Relaxed structures: P6/mmm NdGa2(0001) on I-42d SiO2(101)

8 cells of NdGa2(0001) on 6 of SiO2(101), with [11-20] along [10-1]; the film is strained by +3.8% and +0.0% in the plane and −2.0% along its normal. The learned potential PET-MAD placed the film on the substrate, for up to three pairs of terminations. DFT then relaxed up to 6 Å on each side of the interface, with the rest of the substrate held and the rest of the film rigid, and the same atoms of each slab alone.

The interface (48 Ga, 24 Nd, 120 O and 60 Si atoms), relaxed in r2SCAN+rVV10:
252
Lattice="0 8.7825 0 -14.6569 0 0 0 0 46.08" pbc="T T F"
O -11.681 2.514 7.117
O -6.796 2.514 7.117
O -1.91 2.514 7.117
Si -12.254 2.222 8.509
Si -7.369 2.222 8.509
Si -2.483 2.222 8.509
O -13.494 1.141 8.686
O -8.608 1.141 8.686
O -3.722 1.141 8.686
O -11.11 5.538 8.718
O -6.225 5.538 8.718
O -1.339 5.538 8.718
Si -10.04 6.591 9.172
Si -5.154 6.591 9.172
Si -0.268 6.591 9.172
O -10.406 8.094 9.207
O -5.521 8.094 9.207
O -0.635 8.094 9.207
O -12.915 3.575 9.294
O -8.03 3.575 9.294
O -3.144 3.575 9.294
O -13.48 6.148 9.544
O -8.594 6.148 9.544
O -3.708 6.148 9.544
Si -9.822 0.843 9.665
Si -4.936 0.843 9.665
Si -0.05 0.843 9.665
O -11.121 1.757 9.655
O -6.236 1.757 9.655
O -1.35 1.757 9.655
Si -12.329 4.968 9.684
Si -7.444 4.968 9.684
Si -2.558 4.968 9.684
O -14.155 0.658 11.177
O -9.269 0.658 11.177
O -4.383 0.658 11.177
O -11.702 5.136 11.163
O -6.816 5.136 11.163
O -1.931 5.136 11.163
Si -9.771 0.629 12.71
Si -4.886 0.629 12.71
Si 0 0.629 12.71
Si -12.214 5.02 12.71
Si -7.329 5.02 12.71
Si -2.443 5.02 12.71
O -13.435 3.969 12.78
O -8.55 3.969 12.78
O -3.664 3.969 12.78
O -10.993 8.36 12.78
O -6.107 8.36 12.78
O -1.221 8.36 12.78
O -10.299 2.066 13.218
O -5.413 2.066 13.218
O -0.527 2.066 13.218
O -12.741 6.458 13.218
O -7.856 6.458 13.218
O -2.97 6.458 13.218
O -13.435 0.164 13.656
O -8.55 0.164 13.656
O -3.664 0.164 13.656
Si -9.771 3.504 13.725
Si -4.886 3.504 13.725
Si 0 3.504 13.725
O -10.993 4.555 13.656
O -6.107 4.555 13.656
O -1.221 4.555 13.656
Si -12.214 7.895 13.725
Si -7.329 7.895 13.725
Si -2.443 7.895 13.725
O -14.13 3.425 15.248
O -9.244 3.425 15.248
O -4.359 3.425 15.248
O -11.687 7.816 15.248
O -6.801 7.816 15.248
O -1.916 7.816 15.248
O -10.993 2.295 16.84
O -6.107 2.295 16.84
O -1.221 2.295 16.84
Si -9.771 3.347 16.77
Si -4.886 3.347 16.77
Si 0 3.347 16.77
O -13.435 6.687 16.84
O -8.55 6.687 16.84
O -3.664 6.687 16.84
Si -12.214 7.738 16.77
Si -7.329 7.738 16.77
Si -2.443 7.738 16.77
O -12.741 0.393 17.278
O -7.856 0.393 17.278
O -2.97 0.393 17.278
O -10.299 4.784 17.278
O -5.413 4.784 17.278
O -0.527 4.784 17.278
O -13.435 2.882 17.716
O -8.55 2.882 17.716
O -3.664 2.882 17.716
O -10.993 7.273 17.716
O -6.107 7.273 17.716
O -1.221 7.273 17.716
Si -12.214 1.831 17.785
Si -7.329 1.831 17.785
Si -2.443 1.831 17.785
Si -9.771 6.222 17.785
Si -4.886 6.222 17.785
Si 0 6.222 17.785
O -11.687 1.752 19.308
O -6.801 1.752 19.308
O -1.916 1.752 19.308
O -14.13 6.143 19.308
O -9.244 6.143 19.308
O -4.359 6.143 19.308
Si -12.214 1.673 20.83
Si -7.329 1.673 20.83
Si -2.443 1.673 20.83
Si -9.771 6.065 20.83
Si -4.886 6.065 20.83
Si 0 6.065 20.83
O -13.435 0.622 20.9
O -8.55 0.622 20.9
O -3.664 0.622 20.9
O -10.993 5.013 20.9
O -6.107 5.013 20.9
O -1.221 5.013 20.9
O -12.741 3.111 21.338
O -7.856 3.111 21.338
O -2.97 3.111 21.338
O -10.299 7.502 21.338
O -5.413 7.502 21.338
O -0.527 7.502 21.338
Si -4.878 0.143 21.847
O -10.993 1.208 21.778
O -6.098 1.204 21.78
O -1.22 1.225 21.764
Si -12.22 4.547 21.823
Si -2.446 4.554 21.82
O -13.433 5.604 21.774
O -8.555 5.605 21.767
O -3.667 5.6 21.769
Si -9.767 0.159 21.854
Si -0.012 0.165 21.857
Si -7.335 4.559 21.858
O -1.875 4.534 23.328
O -9.222 0.131 23.38
O -14.265 0.154 23.426
O -11.72 4.399 23.353
O -6.91 4.583 23.429
O -4.329 8.704 23.354
O -3.997 3.568 24.428
Si -2.711 4.521 24.705
O -13.811 3.512 24.765
Si -12.491 4.459 24.761
O -11.126 7.852 24.792
Si -5.043 8.7 24.802
Si -9.842 0.039 24.872
Si -0.15 0.048 24.949
O -8.855 3.621 24.894
Si -7.471 4.484 24.942
O -6.326 7.714 24.866
O -5.583 1.431 25.007
O -1.462 7.899 25.041
O -12.921 5.95 25.133
O -3.199 5.965 25.198
O -10.326 1.502 25.413
Si -4.962 2.833 25.517
O -0.645 1.492 25.599
O -6.297 3.768 25.827
O -1.617 3.983 25.814
O -7.887 5.842 25.758
Si -10.003 3.02 25.861
Si -0.262 3.059 25.851
O -11.442 3.835 25.863
Si -12.246 7.28 25.894
O -13.561 8.355 25.866
O -8.685 8.375 25.946
O -3.976 8.271 25.984
Si -2.591 7.249 26.093
Si -7.306 7.401 26.186
O -4.083 2.62 26.815
O -9.572 3.112 27.409
O -14.447 3.223 27.384
Nd -8.621 1.086 28.45
Nd -8.594 5.224 28.448
Nd -1.2 5.26 28.367
Nd -4.914 7.675 28.432
Nd -1.154 1.22 28.473
Nd -12.211 3.276 28.476
Nd -4.902 3.26 28.747
Nd -12.233 7.651 28.786
Ga -6.163 1.005 30.425
Ga -3.65 1.018 30.45
Ga -10.972 1.103 30.45
Ga -13.507 5.402 30.42
Ga -10.98 5.392 30.446
Ga -6.176 5.5 30.424
Ga -3.647 5.514 30.386
Ga -9.721 7.616 30.372
Ga -0.108 7.647 30.35
Ga -13.494 1.111 30.465
Ga -7.416 3.236 30.464
Ga -2.412 3.265 30.451
Ga -7.328 7.637 30.747
Ga -2.492 7.655 30.747
Ga -9.822 3.247 30.905
Ga -0.003 3.253 30.888
Nd -8.562 1.036 32.692
Nd -1.259 1.043 32.701
Nd -12.245 3.251 32.721
Nd -4.913 3.251 32.676
Nd -8.563 5.461 32.7
Nd -1.262 5.465 32.683
Nd -12.243 7.64 32.656
Nd -4.91 7.643 32.696
Ga -13.468 1.057 34.734
Ga -11.014 1.054 34.735
Ga -6.14 1.057 34.734
Ga -3.686 1.054 34.735
Ga -7.35 3.25 34.735
Ga -0.022 3.25 34.735
Ga -9.804 3.252 34.734
Ga -2.475 3.252 34.734
Ga -13.468 5.448 34.734
Ga -11.014 5.445 34.735
Ga -6.14 5.448 34.734
Ga -3.686 5.445 34.735
Ga -9.804 7.643 34.734
Ga -7.35 7.641 34.735
Ga -2.475 7.643 34.734
Ga -0.022 7.641 34.735
Nd -8.571 1.055 36.936
Nd -1.243 1.055 36.936
Nd -12.236 3.251 36.936
Nd -4.907 3.251 36.936
Nd -8.571 5.446 36.936
Nd -1.243 5.446 36.936
Nd -12.236 7.642 36.936
Nd -4.907 7.642 36.936
Ga -13.471 1.046 38.798
Ga -11.011 1.046 38.795
Ga -6.142 1.046 38.798
Ga -3.682 1.046 38.795
Ga -9.806 3.242 38.798
Ga -7.346 3.242 38.795
Ga -2.478 3.242 38.798
Ga -0.018 3.242 38.795
Ga -13.471 5.438 38.798
Ga -11.011 5.438 38.795
Ga -6.142 5.438 38.798
Ga -3.682 5.438 38.795
Ga -9.806 7.633 38.798
Ga -7.346 7.633 38.795
Ga -2.478 7.633 38.798
Ga -0.018 7.633 38.795

The strained slab of P6/mmm NdGa2(0001) alone (48 Ga and 24 Nd atoms), relaxed in r2SCAN+rVV10:
72
Lattice="0 8.7825 0 -14.6569 0 0 0 0 24" pbc="T T F"
Nd -11.094 0.954 7.095
Nd -3.768 0.951 7.095
Nd -7.43 3.146 7.095
Nd -0.101 3.151 7.095
Nd -11.097 5.345 7.095
Nd -3.766 5.347 7.095
Nd -7.429 7.543 7.095
Nd -0.102 7.538 7.095
Ga -13.527 0.954 8.959
Ga -8.663 0.954 8.956
Ga -6.198 0.954 8.961
Ga -1.335 0.954 8.953
Ga -12.327 3.149 8.954
Ga -9.863 3.149 8.961
Ga -4.999 3.149 8.954
Ga -2.534 3.149 8.959
Ga -13.527 5.345 8.962
Ga -8.663 5.345 8.952
Ga -6.198 5.345 8.959
Ga -1.335 5.345 8.956
Ga -12.328 7.541 8.954
Ga -9.863 7.54 8.96
Ga -4.999 7.54 8.958
Ga -2.534 7.541 8.96
Nd -11.095 0.953 11.123
Nd -3.766 0.954 11.123
Nd -7.43 3.149 11.123
Nd -0.102 3.149 11.123
Nd -11.094 5.345 11.123
Nd -3.766 5.345 11.123
Nd -7.43 7.54 11.123
Nd -0.102 7.54 11.123
Ga -13.532 0.952 13.144
Ga -8.657 0.955 13.143
Ga -6.204 0.952 13.144
Ga -1.329 0.955 13.143
Ga -9.868 3.148 13.144
Ga -2.539 3.148 13.144
Ga -12.322 3.15 13.143
Ga -4.993 3.15 13.143
Ga -13.532 5.343 13.144
Ga -8.657 5.346 13.143
Ga -6.204 5.343 13.144
Ga -1.329 5.346 13.143
Ga -12.322 7.542 13.143
Ga -9.868 7.539 13.144
Ga -4.993 7.542 13.143
Ga -2.539 7.539 13.144
Nd -11.089 0.953 15.344
Nd -3.76 0.953 15.344
Nd -7.425 3.149 15.344
Nd -0.096 3.149 15.344
Nd -11.089 5.345 15.344
Nd -3.76 5.345 15.344
Nd -7.425 7.54 15.344
Nd -0.096 7.54 15.344
Ga -13.528 0.944 17.203
Ga -8.66 0.945 17.207
Ga -6.2 0.944 17.203
Ga -1.331 0.945 17.207
Ga -12.324 3.14 17.207
Ga -9.864 3.14 17.203
Ga -4.996 3.14 17.207
Ga -2.535 3.14 17.203
Ga -13.528 5.336 17.203
Ga -8.66 5.336 17.207
Ga -6.2 5.336 17.203
Ga -1.331 5.336 17.207
Ga -12.324 7.531 17.207
Ga -9.864 7.531 17.203
Ga -4.996 7.531 17.207
Ga -2.535 7.531 17.203

The interface (48 Ga, 24 Nd, 120 O and 60 Si atoms), relaxed in r2SCAN+rVV10:
252
Lattice="0 8.7825 0 -14.6569 0 0 0 0 46.08" pbc="T T F"
O -11.187 1.858 6.623
O -6.301 1.858 6.623
O -1.416 1.858 6.623
O -13.123 0.347 7.936
O -8.237 0.347 7.936
O -3.351 0.347 7.936
Si -11.746 1.29 7.918
Si -6.86 1.29 7.918
Si -1.975 1.29 7.918
O -10.792 0.23 8.815
O -5.907 0.23 8.815
O -1.021 0.23 8.815
Si -14.159 8.667 9.007
Si -9.273 8.667 9.007
Si -4.388 8.667 9.007
O -12.079 2.36 9.179
O -7.193 2.36 9.179
O -2.308 2.36 9.179
O -14.1 7.126 9.52
O -9.215 7.126 9.52
O -4.329 7.126 9.52
O -13.736 0.889 10.614
O -8.851 0.889 10.614
O -3.965 0.889 10.614
Si -12.434 2.092 10.686
Si -7.548 2.092 10.686
Si -2.662 2.092 10.686
O -11.158 5.453 10.695
O -6.272 5.453 10.695
O -1.387 5.453 10.695
Si -9.934 6.504 10.849
Si -5.048 6.504 10.849
Si -0.163 6.504 10.849
O -12.876 3.452 11.418
O -7.99 3.452 11.418
O -3.104 3.452 11.418
O -11.269 1.499 11.637
O -6.383 1.499 11.637
O -1.498 1.499 11.637
O -10.523 7.805 11.631
O -5.637 7.805 11.631
O -0.752 7.805 11.631
Si -12.315 4.955 11.737
Si -7.429 4.955 11.737
Si -2.543 4.955 11.737
O -13.619 5.882 11.708
O -8.734 5.882 11.708
O -3.848 5.882 11.708
Si -10.018 0.527 11.822
Si -5.133 0.527 11.822
Si -0.247 0.527 11.822
O -14.13 0.708 13.217
O -9.244 0.708 13.217
O -4.359 0.708 13.217
O -11.687 5.099 13.217
O -6.801 5.099 13.217
O -1.916 5.099 13.217
Si -9.771 0.629 14.739
Si -4.886 0.629 14.739
Si 0 0.629 14.739
Si -12.214 5.02 14.739
Si -7.329 5.02 14.739
Si -2.443 5.02 14.739
O -13.435 3.969 14.809
O -8.55 3.969 14.809
O -3.664 3.969 14.809
O -10.993 8.36 14.809
O -6.107 8.36 14.809
O -1.221 8.36 14.809
O -10.299 2.066 15.247
O -5.413 2.066 15.247
O -0.527 2.066 15.247
O -12.741 6.458 15.247
O -7.856 6.458 15.247
O -2.97 6.458 15.247
O -13.435 0.164 15.685
O -8.55 0.164 15.685
O -3.664 0.164 15.685
O -10.993 4.555 15.685
O -6.107 4.555 15.685
O -1.221 4.555 15.685
Si -9.771 3.504 15.754
Si -4.886 3.504 15.754
Si 0 3.504 15.754
Si -12.214 7.895 15.754
Si -7.329 7.895 15.754
Si -2.443 7.895 15.754
O -14.13 3.425 17.277
O -9.244 3.425 17.277
O -4.359 3.425 17.277
O -11.687 7.816 17.277
O -6.801 7.816 17.277
O -1.916 7.816 17.277
Si -9.771 3.347 18.799
Si -4.886 3.347 18.799
Si 0 3.347 18.799
Si -12.214 7.738 18.799
Si -7.329 7.738 18.799
Si -2.443 7.738 18.799
O -10.993 2.295 18.869
O -6.107 2.295 18.869
O -1.221 2.295 18.869
O -13.435 6.687 18.869
O -8.55 6.687 18.869
O -3.664 6.687 18.869
O -12.741 0.393 19.307
O -7.856 0.393 19.307
O -2.97 0.393 19.307
O -10.299 4.784 19.307
O -5.413 4.784 19.307
O -0.527 4.784 19.307
O -13.435 2.882 19.745
O -8.55 2.882 19.745
O -3.664 2.882 19.745
O -10.993 7.273 19.745
O -6.107 7.273 19.745
O -1.221 7.273 19.745
Si -12.214 1.831 19.814
Si -7.329 1.831 19.814
Si -2.443 1.831 19.814
Si -9.771 6.222 19.814
Si -4.886 6.222 19.814
Si 0 6.222 19.814
O -11.687 1.752 21.337
O -6.801 1.752 21.337
O -1.916 1.752 21.337
O -14.13 6.143 21.337
O -9.244 6.143 21.337
O -4.359 6.143 21.337
O -13.488 0.612 22.714
Si -12.263 1.654 22.823
Si -7.39 1.691 22.837
O -1.329 5.159 22.775
Si -4.92 6.079 22.839
O -8.636 0.663 22.86
Si -2.419 1.73 22.903
O -6.156 5.046 22.862
Si -9.792 6.045 22.868
Si -0.022 6.098 22.851
O -11.005 4.985 23.043
O -3.662 0.715 23.176
O -5.452 7.553 23.229
O -12.815 3.081 23.319
O -7.915 3.139 23.31
O -10.343 7.494 23.317
O -2.877 3.185 23.43
O -0.469 7.525 23.47
Si -14.589 0.219 23.826
Si -9.83 0.152 23.823
O -11.082 1.17 23.81
O -6.194 1.218 23.813
O -1.175 1.242 23.804
Si -7.341 4.55 23.849
O -13.498 5.547 23.796
O -8.553 5.625 23.818
O -3.734 5.623 23.84
Si -4.983 0.153 23.922
Si -12.287 4.49 23.91
Si -2.413 4.673 23.875
O -13.828 0.347 25.237
O -9.282 0.041 25.321
O -6.76 4.363 25.33
O -1.707 4.763 25.308
O -11.922 4.301 25.47
O -4.793 8.592 25.511
Si -5.707 7.552 26.44
Si -6.081 5.155 26.63
Si -8.724 0.078 26.82
Si -13.531 0.776 26.759
Si -1.073 5.254 26.776
O -7.14 8.395 26.826
O -12.592 2.136 26.94
Si -12.501 3.874 26.976
O -8.894 1.527 27.523
O -0.258 0.995 27.576
O -12.703 8.409 27.55
O -7.394 5.321 27.679
O -1.941 4.258 27.809
O -9.54 7.813 27.799
O -4.971 7.529 27.924
Nd -7.646 3.216 28.741
Nd -10.986 0.903 28.779
Nd -3.748 5.376 28.767
Nd -10.919 5.842 28.765
Nd -0.256 3.013 28.853
Nd -0.007 7.682 28.857
Nd -3.93 0.625 28.971
Nd -7.39 7.28 29.1
Ga -5.018 3.113 30.729
Ga -13.51 5.337 30.734
Ga -9.92 3.156 30.832
Ga -2.55 7.466 30.824
Ga -6.248 0.904 30.876
Ga -12.323 7.543 31.027
Ga -1.379 0.92 31.067
Ga -13.53 0.961 31.066
Ga -2.569 3.117 31.099
Ga -12.357 3.154 31.1
Ga -8.707 5.31 31.057
Ga -8.685 0.953 31.206
Ga -6.195 5.277 31.174
Ga -1.299 5.316 31.218
Ga -9.87 7.551 31.263
Ga -5.007 7.491 31.363
Nd -7.45 3.125 33.139
Nd -0.117 7.534 33.146
Nd -11.141 0.958 33.174
Nd -3.779 0.953 33.169
Nd -0.117 3.116 33.175
Nd -11.138 5.32 33.154
Nd -3.762 5.289 33.178
Nd -7.46 7.519 33.229
Ga -8.68 0.934 35.249
Ga -1.352 0.934 35.249
Ga -12.344 3.13 35.249
Ga -5.016 3.13 35.249
Ga -8.68 5.325 35.249
Ga -1.352 5.325 35.249
Ga -12.344 7.521 35.249
Ga -5.016 7.521 35.249
Ga -13.555 0.932 35.251
Ga -6.226 0.932 35.251
Ga -9.891 3.127 35.251
Ga -2.562 3.127 35.251
Ga -13.555 5.323 35.251
Ga -6.226 5.323 35.251
Ga -9.891 7.519 35.251
Ga -2.562 7.519 35.251
Nd -11.112 0.933 37.451
Nd -3.783 0.933 37.451
Nd -7.447 3.128 37.451
Nd -0.119 3.128 37.451
Nd -11.112 5.324 37.451
Nd -3.783 5.324 37.451
Nd -7.447 7.52 37.451
Nd -0.119 7.52 37.451
Ga -13.551 0.924 39.31
Ga -8.682 0.924 39.313
Ga -6.222 0.924 39.31
Ga -1.354 0.924 39.313
Ga -12.347 3.12 39.313
Ga -9.887 3.119 39.31
Ga -5.018 3.12 39.313
Ga -2.558 3.119 39.31
Ga -13.551 5.315 39.31
Ga -8.682 5.315 39.313
Ga -6.222 5.315 39.31
Ga -1.354 5.315 39.313
Ga -12.347 7.511 39.313
Ga -9.887 7.511 39.31
Ga -5.018 7.511 39.313
Ga -2.558 7.511 39.31

The interface (48 Ga, 24 Nd, 120 O and 60 Si atoms), relaxed in r2SCAN+rVV10:
252
Lattice="0 8.7825 0 -14.6569 0 0 0 0 46.08" pbc="T T F"
O -11.681 2.514 6.939
O -6.796 2.514 6.939
O -1.91 2.514 6.939
Si -12.254 2.222 8.331
Si -7.369 2.222 8.331
Si -2.483 2.222 8.331
O -13.494 1.141 8.508
O -8.608 1.141 8.508
O -3.722 1.141 8.508
O -11.11 5.538 8.54
O -6.225 5.538 8.54
O -1.339 5.538 8.54
Si -10.04 6.591 8.994
Si -5.154 6.591 8.994
Si -0.268 6.591 8.994
O -10.406 8.094 9.029
O -5.521 8.094 9.029
O -0.635 8.094 9.029
O -12.915 3.575 9.116
O -8.03 3.575 9.116
O -3.144 3.575 9.116
O -13.48 6.148 9.366
O -8.594 6.148 9.366
O -3.708 6.148 9.366
Si -9.822 0.843 9.487
Si -4.936 0.843 9.487
Si -0.05 0.843 9.487
O -11.121 1.757 9.477
O -6.236 1.757 9.477
O -1.35 1.757 9.477
Si -12.329 4.968 9.506
Si -7.444 4.968 9.506
Si -2.558 4.968 9.506
O -14.155 0.658 10.999
O -9.269 0.658 10.999
O -4.383 0.658 10.999
O -11.702 5.136 10.985
O -6.816 5.136 10.985
O -1.931 5.136 10.985
Si -9.771 0.629 12.532
Si -4.886 0.629 12.532
Si 0 0.629 12.532
Si -12.214 5.02 12.532
Si -7.329 5.02 12.532
Si -2.443 5.02 12.532
O -13.435 3.969 12.602
O -8.55 3.969 12.602
O -3.664 3.969 12.602
O -10.993 8.36 12.602
O -6.107 8.36 12.602
O -1.221 8.36 12.602
O -10.299 2.066 13.04
O -5.413 2.066 13.04
O -0.527 2.066 13.04
O -12.741 6.458 13.04
O -7.856 6.458 13.04
O -2.97 6.458 13.04
O -13.435 0.164 13.478
O -8.55 0.164 13.478
O -3.664 0.164 13.478
Si -9.771 3.504 13.547
Si -4.886 3.504 13.547
Si 0 3.504 13.547
O -10.993 4.555 13.478
O -6.107 4.555 13.478
O -1.221 4.555 13.478
Si -12.214 7.895 13.547
Si -7.329 7.895 13.547
Si -2.443 7.895 13.547
O -14.13 3.425 15.07
O -9.244 3.425 15.07
O -4.359 3.425 15.07
O -11.687 7.816 15.07
O -6.801 7.816 15.07
O -1.916 7.816 15.07
Si -9.771 3.347 16.592
Si -4.886 3.347 16.592
Si 0 3.347 16.592
Si -12.214 7.738 16.592
Si -7.329 7.738 16.592
Si -2.443 7.738 16.592
O -10.993 2.295 16.662
O -6.107 2.295 16.662
O -1.221 2.295 16.662
O -13.435 6.687 16.662
O -8.55 6.687 16.662
O -3.664 6.687 16.662
O -12.741 0.393 17.1
O -7.856 0.393 17.1
O -2.97 0.393 17.1
O -10.299 4.784 17.1
O -5.413 4.784 17.1
O -0.527 4.784 17.1
O -13.435 2.882 17.538
O -8.55 2.882 17.538
O -3.664 2.882 17.538
O -10.993 7.273 17.538
O -6.107 7.273 17.538
O -1.221 7.273 17.538
Si -12.214 1.831 17.607
Si -7.329 1.831 17.607
Si -2.443 1.831 17.607
Si -9.771 6.222 17.607
Si -4.886 6.222 17.607
Si 0 6.222 17.607
O -11.687 1.752 19.13
O -6.801 1.752 19.13
O -1.916 1.752 19.13
O -14.13 6.143 19.13
O -9.244 6.143 19.13
O -4.359 6.143 19.13
O -13.435 0.622 20.722
O -8.55 0.622 20.722
O -3.664 0.622 20.722
Si -12.214 1.673 20.652
Si -7.329 1.673 20.652
Si -2.443 1.673 20.652
O -10.993 5.013 20.722
O -6.107 5.013 20.722
O -1.221 5.013 20.722
Si -9.771 6.065 20.652
Si -4.886 6.065 20.652
Si 0 6.065 20.652
O -12.741 3.111 21.16
O -7.856 3.111 21.16
O -2.97 3.111 21.16
O -10.299 7.502 21.16
O -5.413 7.502 21.16
O -0.527 7.502 21.16
Si -4.883 0.151 21.65
O -10.983 1.221 21.586
O -6.103 1.206 21.596
O -1.218 1.209 21.595
Si -12.211 4.55 21.641
O -13.435 5.597 21.594
O -8.549 5.6 21.59
O -3.666 5.598 21.591
Si -9.782 0.149 21.683
Si -14.654 0.155 21.669
Si -7.325 4.555 21.7
Si -2.44 4.556 21.694
O -4.291 0.001 23.13
O -11.581 4.487 23.115
O -14.101 0.071 23.181
O -1.946 4.579 23.24
O -9.403 8.732 23.237
O -6.839 4.567 23.253
O -13.518 3.4 24.44
Si -4.91 0.045 24.611
Si -12.285 4.441 24.556
Si -0.023 0.027 24.687
O -6.17 7.83 24.719
O -1.293 7.824 24.731
Si -9.875 0.003 24.788
O -8.636 3.564 24.819
Si -7.324 4.514 24.811
Si -2.389 4.531 24.804
O -5.426 1.552 24.868
O -3.642 3.517 24.873
O -12.869 5.893 24.935
O -10.366 1.523 25.07
O -0.523 1.49 25.15
O -11.038 7.743 25.215
O -7.705 5.94 25.483
O -2.829 5.937 25.471
Si -14.566 2.914 25.574
Si -9.89 2.96 25.64
O -11.15 3.978 25.605
O -3.748 8.404 25.635
Si -4.879 2.848 25.655
O -6.127 3.891 25.727
O -1.146 3.962 25.686
O -13.516 8.338 25.704
O -8.58 8.434 25.68
Si -12.409 7.136 25.895
Si -7.266 7.48 25.885
Si -2.42 7.485 25.873
O -13.76 2.859 26.976
O -4.394 2.356 27.12
O -9.449 2.76 27.178
Ga -1.859 8.179 28.142
Ga -12.683 6.288 28.182
Ga -6.644 8.13 28.165
Ga -2.994 1.704 28.468
Ga -12.865 1.799 28.512
Ga -13.969 4.09 28.516
Ga -10.347 1.718 28.61
Ga -5.564 1.652 28.567
Ga -14.073 8.342 28.643
Ga -9.137 3.958 28.751
Ga -1.784 3.95 28.807
Ga -10.348 6.144 28.844
Ga -9.075 8.301 28.802
Ga -6.69 3.913 28.902
Ga -5.436 6.062 28.855
Ga -3.021 6.087 28.876
Nd -0.6 1.707 30.448
Nd -0.502 6.172 30.429
Nd -4.242 8.364 30.44
Nd -7.888 1.677 30.527
Nd -4.225 3.833 30.548
Nd -11.625 3.954 30.499
Nd -7.891 6.157 30.533
Nd -11.619 8.358 30.471
Ga -12.797 1.731 32.575
Ga -10.344 1.729 32.576
Ga -5.469 1.731 32.575
Ga -3.015 1.729 32.576
Ga -14.008 3.924 32.576
Ga -9.133 3.927 32.575
Ga -6.679 3.924 32.576
Ga -1.805 3.927 32.575
Ga -12.797 6.123 32.575
Ga -10.344 6.12 32.576
Ga -5.469 6.123 32.575
Ga -3.015 6.12 32.576
Ga -14.008 8.316 32.576
Ga -9.133 8.318 32.575
Ga -6.679 8.316 32.576
Ga -1.805 8.318 32.575
Nd -7.9 1.73 34.739
Nd -0.572 1.73 34.739
Nd -11.564 3.926 34.739
Nd -4.236 3.926 34.739
Nd -7.9 6.122 34.739
Nd -0.572 6.122 34.739
Nd -11.564 8.317 34.739
Nd -4.236 8.317 34.739
Ga -12.799 1.726 37.027
Ga -5.471 1.726 37.027
Ga -9.135 3.921 37.027
Ga -1.807 3.921 37.027
Ga -12.799 6.117 37.027
Ga -5.471 6.117 37.027
Ga -9.135 8.313 37.027
Ga -1.807 8.313 37.027
Ga -10.341 1.725 37.066
Ga -3.012 1.725 37.066
Ga -14.005 3.921 37.066
Ga -6.677 3.921 37.066
Ga -10.341 6.117 37.066
Ga -3.012 6.117 37.066
Ga -14.005 8.312 37.066
Ga -6.677 8.312 37.066
Nd -7.904 1.731 38.952
Nd -0.576 1.731 38.952
Nd -11.569 3.927 38.952
Nd -4.24 3.927 38.952
Nd -7.904 6.122 38.952
Nd -0.576 6.122 38.952
Nd -11.569 8.318 38.952
Nd -4.24 8.318 38.952

The strained slab of P6/mmm NdGa2(0001) alone (48 Ga and 24 Nd atoms), relaxed in r2SCAN+rVV10:
72
Lattice="0 8.7825 0 -14.6569 0 0 0 0 24" pbc="T T F"
Ga -12.81 1.755 6.925
Ga -10.355 1.755 6.923
Ga -5.481 1.755 6.924
Ga -3.027 1.755 6.923
Ga -14.019 3.951 6.924
Ga -9.145 3.951 6.924
Ga -6.691 3.951 6.923
Ga -1.817 3.951 6.924
Ga -12.81 6.147 6.925
Ga -10.355 6.147 6.923
Ga -5.481 6.147 6.924
Ga -3.027 6.147 6.923
Ga -14.019 8.342 6.924
Ga -9.145 8.342 6.924
Ga -6.691 8.342 6.923
Ga -1.817 8.342 6.924
Nd -7.918 1.756 8.696
Nd -0.59 1.755 8.696
Nd -11.582 3.951 8.696
Nd -4.254 3.951 8.696
Nd -7.918 6.146 8.696
Nd -0.59 6.147 8.696
Nd -11.582 8.342 8.696
Nd -4.254 8.342 8.696
Ga -12.81 1.757 10.841
Ga -10.356 1.755 10.842
Ga -5.481 1.757 10.841
Ga -3.028 1.755 10.842
Ga -14.021 3.95 10.842
Ga -9.146 3.953 10.841
Ga -6.692 3.95 10.842
Ga -1.817 3.953 10.841
Ga -12.81 6.148 10.841
Ga -10.356 6.146 10.842
Ga -5.481 6.148 10.841
Ga -3.028 6.146 10.842
Ga -14.021 8.341 10.842
Ga -9.146 8.344 10.841
Ga -6.692 8.341 10.842
Ga -1.817 8.344 10.841
Nd -7.913 1.756 13.005
Nd -0.584 1.756 13.005
Nd -11.577 3.952 13.005
Nd -4.248 3.952 13.005
Nd -7.913 6.147 13.005
Nd -0.584 6.147 13.005
Nd -11.577 8.343 13.005
Nd -4.248 8.343 13.005
Ga -12.812 1.752 15.293
Ga -10.354 1.751 15.332
Ga -5.483 1.752 15.293
Ga -3.025 1.751 15.332
Ga -14.018 3.947 15.332
Ga -9.148 3.947 15.293
Ga -6.689 3.947 15.332
Ga -1.819 3.947 15.293
Ga -12.812 6.143 15.293
Ga -10.354 6.142 15.332
Ga -5.483 6.143 15.293
Ga -3.025 6.142 15.332
Ga -14.018 8.338 15.332
Ga -9.148 8.338 15.293
Ga -6.689 8.338 15.332
Ga -1.819 8.338 15.293
Nd -7.917 1.757 17.218
Nd -0.589 1.757 17.218
Nd -11.581 3.953 17.218
Nd -4.253 3.953 17.218
Nd -7.917 6.148 17.218
Nd -0.589 6.148 17.218
Nd -11.581 8.344 17.218
Nd -4.253 8.344 17.218
